Relaxed structures from a DFT study of gaseous InMe(NHMe); name: methyl(methylamido)indium

They can include metastable forms and fragments. An ion may have rearranged or come apart. Learned potentials proposed many of the starting structures.

The neutral form of InMe(NHMe) (2 C, 7 H, 1 In and 1 N atoms, doublet), relaxed in ωB97X-D3(BJ):
11
pbc="F F F"
In -1.227 0.195 1.193
C -1.479 1.496 -0.545
H -2.364 2.122 -0.449
H -0.59 2.125 -0.634
H -1.566 0.868 -1.435
C 1.352 -1.039 -0.021
N 0.41 -1.002 1.083
H 2.373 -0.773 0.284
H 1.052 -0.318 -0.789
H 1.396 -2.023 -0.507
H 0.642 -1.65 1.819

The cation of InMe(NHMe) (2 C, 7 H, 1 In and 1 N atoms, charge +1, singlet), relaxed in ωB97X-D3(BJ):
11
pbc="F F F"
In -0.628 0.409 0.157
C -1.923 1.854 -0.576
H -2.706 2.022 0.165
H -1.364 2.774 -0.745
H -2.36 1.495 -1.507
C 1.762 -1.47 0.126
N 0.585 -0.931 0.826
H 2.671 -1.28 0.7
H 1.878 -0.996 -0.851
H 1.655 -2.545 -0.034
H 0.429 -1.332 1.739

The anion of InMe(NHMe) (2 C, 7 H, 1 In and 1 N atoms, charge -1, singlet), relaxed in ωB97X-D3(BJ):
11
pbc="F F F"
In -0.94 -0.393 1.311
C -2.387 0.079 -0.397
H -2.281 1.134 -0.69
H -2.144 -0.536 -1.275
H -3.438 -0.097 -0.133
C 2.15 -0.083 0.414
N 0.755 -0.028 0.061
H 2.685 0.882 0.31
H 2.738 -0.824 -0.162
H 2.241 -0.371 1.469
H 0.619 0.238 -0.907
